Relaxed structures from a DFT study of the (30-34)[1-210] symmetric tilt grain boundary in hcp Ru

They can include metastable forms and reference structures, such as a clean host or a free molecule. Learned potentials proposed many of the starting structures, and made any amorphous part.

One form of the boundary (Ru84), relaxed in r2SCAN:
84
Lattice="2.7041 0 0 0 15.851 0 0 0 26.9473" pbc="T T T"
Ru 0 10.593 0.621
Ru 0 7.99 0.659
Ru 1.352 3.203 1.237
Ru 1.352 5.864 1.304
Ru 0 0.968 1.826
Ru 0 14.188 1.791
Ru 1.352 12.008 2.468
Ru 1.352 9.322 2.589
Ru 0 4.61 3.128
Ru 0 7.197 3.446
Ru 1.352 2.381 3.641
Ru 1.352 15.535 3.711
Ru 0 10.713 4.269
Ru 0 13.369 4.324
Ru 0 1.104 5.464
Ru 0 3.693 5.464
Ru 1.352 5.95 5.464
Ru 1.352 8.593 5.464
Ru 0 13.369 6.603
Ru 0 10.713 6.659
Ru 1.352 15.535 7.216
Ru 1.352 2.381 7.286
Ru 0 7.197 7.481
Ru 0 4.61 7.799
Ru 1.352 9.322 8.338
Ru 1.352 12.008 8.459
Ru 0 0.968 9.102
Ru 0 14.188 9.137
Ru 1.352 5.864 9.623
Ru 1.352 3.203 9.691
Ru 0 7.99 10.268
Ru 0 10.593 10.306
Ru 1.352 12.764 10.976
Ru 1.352 15.436 10.964
Ru 0 1.805 11.567
Ru 0 4.49 11.555
Ru 1.352 6.638 12.201
Ru 1.352 9.213 12.2
Ru 0 11.36 12.846
Ru 0 14.046 12.834
Ru 1.352 0.415 13.437
Ru 1.352 3.087 13.425
Ru 0 5.258 14.095
Ru 0 7.861 14.133
Ru 1.352 12.648 14.71
Ru 1.352 9.987 14.778
Ru 0 1.663 15.265
Ru 0 14.883 15.3
Ru 1.352 3.843 15.942
Ru 1.352 6.529 16.063
Ru 0 11.241 16.602
Ru 0 8.654 16.92
Ru 1.352 13.469 17.115
Ru 1.352 0.316 17.185
Ru 0 5.138 17.742
Ru 0 2.482 17.798
Ru 1.352 7.258 18.937
Ru 1.352 9.901 18.937
Ru 0 12.158 18.937
Ru 0 14.747 18.937
Ru 0 2.482 20.077
Ru 0 5.138 20.132
Ru 1.352 0.316 20.69
Ru 1.352 13.469 20.76
Ru 0 8.654 20.955
Ru 0 11.241 21.273
Ru 1.352 6.529 21.812
Ru 1.352 3.843 21.933
Ru 0 1.663 22.61
Ru 0 14.883 22.575
Ru 1.352 9.987 23.097
Ru 1.352 12.648 23.164
Ru 0 7.861 23.742
Ru 0 5.258 23.78
Ru 1.352 0.415 24.438
Ru 1.352 3.087 24.45
Ru 0 11.36 25.028
Ru 0 14.046 25.04
Ru 1.352 6.638 25.673
Ru 1.352 9.213 25.675
Ru 0 1.805 26.308
Ru 0 4.49 26.32
Ru 1.352 12.764 26.898
Ru 1.352 15.436 26.91

One form of the boundary (Ru84), relaxed in r2SCAN:
84
Lattice="2.7041 0 0 0 15.851 0 0 0 26.9312" pbc="T T T"
Ru 0 1.758 0.005
Ru 0 4.468 0.006
Ru 1.352 12.764 0.554
Ru 1.352 15.398 0.638
Ru 0 10.577 1.231
Ru 0 7.984 1.296
Ru 1.352 3.201 1.857
Ru 1.352 5.864 1.921
Ru 0 0.964 2.475
Ru 0 14.138 2.55
Ru 1.352 11.947 2.981
Ru 1.352 9.328 3.236
Ru 0 4.628 3.748
Ru 0 7.211 4.055
Ru 1.352 2.437 4.266
Ru 1.352 15.592 4.329
Ru 0 10.849 4.896
Ru 1.352 13.282 5.133
Ru 1.352 8.662 6.02
Ru 0 1.141 6.088
Ru 0 3.727 6.091
Ru 1.352 5.994 6.078
Ru 0 10.726 7.303
Ru 0 13.351 7.255
Ru 1.352 15.53 7.799
Ru 1.352 2.411 7.91
Ru 0 7.227 8.086
Ru 0 4.639 8.421
Ru 1.352 9.334 8.965
Ru 1.352 12.01 9.116
Ru 0 0.969 9.71
Ru 0 14.184 9.731
Ru 1.352 5.887 10.234
Ru 1.352 3.215 10.309
Ru 0 8.007 10.895
Ru 0 10.612 10.942
Ru 1.352 12.787 11.61
Ru 1.352 15.459 11.594
Ru 0 1.812 12.184
Ru 0 4.498 12.167
Ru 1.352 6.656 12.804
Ru 1.352 9.223 12.824
Ru 0 11.383 13.472
Ru 0 14.093 13.471
Ru 1.352 3.087 14.02
Ru 1.352 0.453 14.103
Ru 0 5.274 14.697
Ru 0 7.867 14.761
Ru 1.352 12.65 15.323
Ru 1.352 9.987 15.387
Ru 0 14.887 15.941
Ru 0 1.713 16.015
Ru 1.352 3.904 16.447
Ru 1.352 6.523 16.702
Ru 0 11.223 17.214
Ru 0 8.64 17.521
Ru 1.352 13.414 17.731
Ru 1.352 0.259 17.795
Ru 0 5.002 18.362
Ru 1.352 2.568 18.599
Ru 1.352 7.189 19.486
Ru 1.352 9.857 19.544
Ru 0 12.124 19.556
Ru 0 14.71 19.553
Ru 0 2.5 20.721
Ru 0 5.125 20.769
Ru 1.352 0.321 21.265
Ru 1.352 13.44 21.375
Ru 0 8.624 21.551
Ru 0 11.212 21.887
Ru 1.352 6.517 22.431
Ru 1.352 3.841 22.582
Ru 0 1.667 23.196
Ru 0 14.882 23.176
Ru 1.352 9.964 23.7
Ru 1.352 12.636 23.774
Ru 0 5.239 24.408
Ru 0 7.844 24.361
Ru 1.352 0.392 25.06
Ru 1.352 3.064 25.076
Ru 0 11.353 25.633
Ru 0 14.039 25.649
Ru 1.352 6.628 26.289
Ru 1.352 9.195 26.27

One form of the boundary (Ru84), relaxed in r2SCAN:
84
Lattice="2.7041 0 0 0 15.851 0 0 0 26.9313" pbc="T T T"
Ru 0 1.271 0.609
Ru 0 14.554 0.628
Ru 1.352 9.684 1.275
Ru 1.352 12.394 1.276
Ru 0 4.839 1.824
Ru 0 7.473 1.907
Ru 1.352 2.652 2.501
Ru 1.352 0.059 2.566
Ru 0 11.127 3.127
Ru 0 13.79 3.191
Ru 1.352 8.89 3.745
Ru 1.352 6.213 3.819
Ru 0 4.022 4.252
Ru 0 1.403 4.507
Ru 1.352 12.554 5.018
Ru 1.352 15.137 5.325
Ru 0 10.363 5.536
Ru 0 7.667 5.598
Ru 1.352 2.924 6.166
Ru 0 5.357 6.404
Ru 0 0.736 7.29
Ru 0 13.919 7.348
Ru 1.352 9.066 7.357
Ru 1.352 11.652 7.361
Ru 1.352 5.424 8.525
Ru 1.352 2.799 8.574
Ru 0 7.604 9.069
Ru 0 10.336 9.179
Ru 1.352 15.151 9.356
Ru 1.352 12.563 9.691
Ru 0 1.408 10.236
Ru 0 4.084 10.387
Ru 1.352 6.257 11.001
Ru 1.352 8.894 10.98
Ru 0 13.811 11.504
Ru 0 11.14 11.579
Ru 1.352 0.081 12.166
Ru 1.352 2.686 12.213
Ru 0 4.861 12.88
Ru 0 7.532 12.864
Ru 1.352 12.422 13.437
Ru 1.352 9.737 13.453
Ru 0 1.297 14.094
Ru 0 14.58 14.075
Ru 1.352 3.457 14.742
Ru 1.352 6.167 14.741
Ru 0 11.012 15.289
Ru 0 8.378 15.373
Ru 1.352 13.199 15.967
Ru 1.352 15.792 16.032
Ru 0 4.724 16.593
Ru 0 2.061 16.657
Ru 1.352 6.961 17.211
Ru 1.352 9.638 17.285
Ru 0 11.829 17.717
Ru 0 14.448 17.972
Ru 1.352 3.297 18.484
Ru 1.352 0.714 18.791
Ru 0 5.488 19.001
Ru 0 8.184 19.064
Ru 1.352 12.927 19.632
Ru 0 10.494 19.869
Ru 0 1.932 20.814
Ru 1.352 4.199 20.826
Ru 1.352 6.785 20.823
Ru 0 15.115 20.755
Ru 1.352 10.427 21.991
Ru 1.352 13.052 22.039
Ru 0 8.247 22.534
Ru 0 5.515 22.645
Ru 1.352 0.7 22.821
Ru 1.352 3.288 23.157
Ru 0 14.443 23.701
Ru 0 11.767 23.852
Ru 1.352 6.957 24.445
Ru 1.352 9.594 24.466
Ru 0 2.04 24.97
Ru 0 4.711 25.044
Ru 1.352 15.77 25.631
Ru 1.352 13.165 25.678
Ru 0 8.318 26.33
Ru 0 10.99 26.346
Ru 1.352 3.429 26.903
Ru 1.352 6.114 26.919

One form of the boundary (Ru82), relaxed in r2SCAN:
82
Lattice="2.7041 0 0 0 15.851 0 0 0 26.2137" pbc="T T T"
Ru 0.676 6.864 0.108
Ru 0.676 9.443 0.242
Ru 2.028 4.676 0.707
Ru 2.028 1.952 0.856
Ru 0.676 15.568 1.052
Ru 0.676 12.995 1.236
Ru 2.028 10.878 2.121
Ru 2.028 8.289 2.35
Ru 0.676 6.094 2.507
Ru 0.676 3.445 2.581
Ru 2.028 14.539 2.998
Ru 0.676 0.881 3.228
Ru 0.676 12.513 3.8
Ru 0.676 9.804 4.148
Ru 2.028 5.02 4.409
Ru 2.028 2.483 4.607
Ru 0.676 7.255 4.838
Ru 2.028 14.334 5.566
Ru 2.028 11.642 5.775
Ru 0.676 0.763 6.096
Ru 0.676 3.699 6.391
Ru 2.028 5.885 6.827
Ru 2.028 8.489 6.767
Ru 0.676 13.128 7.487
Ru 0.676 10.533 7.684
Ru 2.028 2.145 8.049
Ru 2.028 15.34 8.06
Ru 0.676 7.067 8.721
Ru 0.676 4.428 8.791
Ru 2.028 9.163 9.486
Ru 2.028 11.802 9.498
Ru 0.676 0.789 9.935
Ru 0.676 13.975 9.985
Ru 2.028 3.018 10.584
Ru 2.028 5.656 10.674
Ru 0.676 7.777 11.347
Ru 0.676 10.425 11.368
Ru 2.028 15.256 11.804
Ru 2.028 12.64 11.987
Ru 0.676 1.641 12.415
Ru 0.676 4.29 12.551
Ru 2.028 8.987 13.215
Ru 2.028 6.408 13.348
Ru 0.676 11.175 13.814
Ru 0.676 13.899 13.963
Ru 2.028 0.283 14.158
Ru 2.028 2.856 14.343
Ru 0.676 4.973 15.228
Ru 0.676 7.562 15.457
Ru 2.028 9.757 15.613
Ru 2.028 12.406 15.688
Ru 0.676 1.312 16.105
Ru 2.028 14.97 16.335
Ru 2.028 3.338 16.907
Ru 2.028 6.047 17.254
Ru 0.676 10.831 17.515
Ru 0.676 13.368 17.714
Ru 2.028 8.596 17.945
Ru 0.676 1.517 18.673
Ru 0.676 4.209 18.882
Ru 2.028 15.088 19.202
Ru 2.028 12.152 19.498
Ru 0.676 7.362 19.874
Ru 0.676 9.966 19.934
Ru 2.028 2.723 20.593
Ru 2.028 5.318 20.791
Ru 0.676 0.511 21.167
Ru 0.676 13.706 21.156
Ru 2.028 8.784 21.828
Ru 2.028 11.423 21.898
Ru 0.676 4.049 22.604
Ru 0.676 6.688 22.593
Ru 2.028 15.062 23.042
Ru 2.028 1.876 23.092
Ru 0.676 12.833 23.69
Ru 0.676 10.195 23.781
Ru 2.028 5.426 24.475
Ru 2.028 8.074 24.453
Ru 0.676 0.595 24.911
Ru 0.676 3.211 25.094
Ru 2.028 14.21 25.522
Ru 2.028 11.561 25.658

The cleaved cell (Ru84, net moment 1.6 μB), relaxed in r2SCAN with forces of up to 0.10 eV/Å left:
84
Lattice="2.7041 0 0 0 15.851 0 0 0 39.9473" pbc="T T F"
Ru 0.002 10.742 7.077
Ru 0.002 13.394 7.061
Ru 1.354 15.538 7.6
Ru 1.354 2.388 7.659
Ru 0.002 4.545 8.232
Ru 0.002 7.212 8.304
Ru 1.354 9.385 8.803
Ru 1.354 12.009 8.819
Ru 0.002 1.023 9.427
Ru 0.002 14.216 9.438
Ru 1.354 3.203 10.04
Ru 1.354 5.852 10.08
Ru 0.002 7.975 10.747
Ru 0.002 10.61 10.744
Ru 1.354 12.78 11.345
Ru 1.354 15.456 11.328
Ru 0.002 1.805 11.954
Ru 0.002 4.459 11.986
Ru 1.354 9.229 12.637
Ru 1.354 6.633 12.65
Ru 0.002 14.062 13.198
Ru 0.002 11.392 13.26
Ru 1.354 0.412 13.81
Ru 1.354 3.07 13.823
Ru 0.002 5.242 14.531
Ru 0.002 7.861 14.577
Ru 1.354 12.662 15.113
Ru 1.354 10.003 15.183
Ru 0.002 1.655 15.658
Ru 0.002 14.881 15.677
Ru 1.354 3.828 16.353
Ru 1.354 6.531 16.499
Ru 0.002 11.256 17.004
Ru 0.002 8.662 17.325
Ru 1.354 13.486 17.518
Ru 1.354 0.304 17.564
Ru 0.002 2.457 18.211
Ru 0.002 5.113 18.158
Ru 1.354 7.257 19.322
Ru 1.354 9.907 19.347
Ru 0.002 12.169 19.34
Ru 0.002 14.763 19.344
Ru 0.002 2.458 20.482
Ru 0.002 5.118 20.541
Ru 1.354 0.305 21.118
Ru 1.354 13.473 21.169
Ru 0.002 8.648 21.352
Ru 0.002 11.245 21.674
Ru 1.354 6.513 22.212
Ru 1.354 3.824 22.333
Ru 0.002 1.644 23.034
Ru 0.002 14.874 23.001
Ru 1.354 9.991 23.5
Ru 1.354 12.655 23.575
Ru 0.002 7.857 24.122
Ru 0.002 5.232 24.177
Ru 1.354 0.398 24.878
Ru 1.354 3.064 24.851
Ru 0.002 11.379 25.426
Ru 0.002 14.043 25.474
Ru 1.354 6.616 26.049
Ru 1.354 9.218 26.057
Ru 0.002 1.786 26.736
Ru 0.002 4.448 26.716
Ru 1.354 12.793 27.337
Ru 1.354 15.437 27.376
Ru 0.002 7.99 27.943
Ru 0.002 10.609 27.945
Ru 1.354 3.153 28.611
Ru 1.354 5.818 28.583
Ru 0.002 0.975 29.238
Ru 0.002 14.166 29.232
Ru 1.354 9.383 29.889
Ru 1.354 12.028 29.873
Ru 0.002 4.58 30.501
Ru 0.002 7.218 30.489
Ru 1.354 2.374 31.143
Ru 1.354 15.586 31.172
Ru 0.002 10.722 31.71
Ru 0.002 13.388 31.655
Ru 1.354 5.902 32.335
Ru 1.354 8.571 32.276
Ru 0.002 1.113 32.885
Ru 0.002 3.767 32.887

The cleaved cell (Ru84, net moment 0.8 μB), relaxed in r2SCAN:
84
Lattice="2.7041 0 0 0 15.851 0 0 0 39.9473" pbc="T T F"
Ru 0.002 1.084 6.489
Ru 0.002 10.751 7.673
Ru 0.002 13.408 7.664
Ru 1.354 15.569 8.106
Ru 1.354 2.401 8.154
Ru 0.002 4.568 8.83
Ru 0.002 7.234 8.892
Ru 1.354 9.395 9.392
Ru 1.354 12.021 9.412
Ru 0.002 1.035 10.026
Ru 0.002 14.196 10.086
Ru 1.354 3.211 10.642
Ru 1.354 5.858 10.668
Ru 0.002 7.983 11.344
Ru 0.002 10.621 11.347
Ru 1.354 12.793 11.938
Ru 1.354 15.471 11.913
Ru 0.002 1.816 12.548
Ru 0.002 4.473 12.583
Ru 1.354 6.634 13.238
Ru 1.354 9.237 13.232
Ru 0.002 14.074 13.802
Ru 0.002 11.402 13.861
Ru 1.354 0.425 14.404
Ru 1.354 3.081 14.42
Ru 0.002 5.251 15.13
Ru 0.002 7.872 15.17
Ru 1.354 12.671 15.704
Ru 1.354 10.009 15.784
Ru 0.002 1.662 16.257
Ru 0.002 14.89 16.277
Ru 1.354 3.836 16.946
Ru 1.354 6.536 17.091
Ru 0.002 11.264 17.6
Ru 0.002 8.669 17.921
Ru 1.354 13.49 18.113
Ru 1.354 0.314 18.165
Ru 0.002 2.469 18.808
Ru 0.002 5.122 18.751
Ru 1.354 7.257 19.93
Ru 1.354 9.908 19.942
Ru 0.002 12.17 19.937
Ru 0.002 14.762 19.942
Ru 0.002 2.448 21.079
Ru 0.002 5.113 21.133
Ru 1.354 0.298 21.717
Ru 1.354 13.474 21.765
Ru 0.002 8.647 21.95
Ru 0.002 11.243 22.272
Ru 1.354 6.511 22.801
Ru 1.354 3.816 22.926
Ru 0.002 1.637 23.633
Ru 0.002 14.869 23.601
Ru 1.354 9.989 24.099
Ru 1.354 12.649 24.17
Ru 0.002 7.848 24.716
Ru 0.002 5.225 24.77
Ru 1.354 3.057 25.443
Ru 1.354 0.386 25.473
Ru 0.002 11.371 26.031
Ru 0.002 14.034 26.08
Ru 1.354 6.614 26.634
Ru 1.354 9.215 26.646
Ru 0.002 1.78 27.333
Ru 0.002 4.432 27.313
Ru 1.354 12.786 27.935
Ru 1.354 15.438 27.97
Ru 0.002 7.974 28.535
Ru 0.002 10.606 28.542
Ru 1.354 3.145 29.206
Ru 1.354 5.805 29.169
Ru 0.002 0.983 29.836
Ru 0.002 14.192 29.88
Ru 1.354 9.364 30.47
Ru 1.354 12.012 30.466
Ru 0.002 4.537 31.095
Ru 0.002 7.186 31.083
Ru 1.354 2.384 31.738
Ru 1.354 15.558 31.693
Ru 0.002 13.371 32.249
Ru 0.002 10.698 32.295
Ru 1.354 5.881 32.91
Ru 1.354 8.557 32.86
Ru 0.002 3.763 33.458
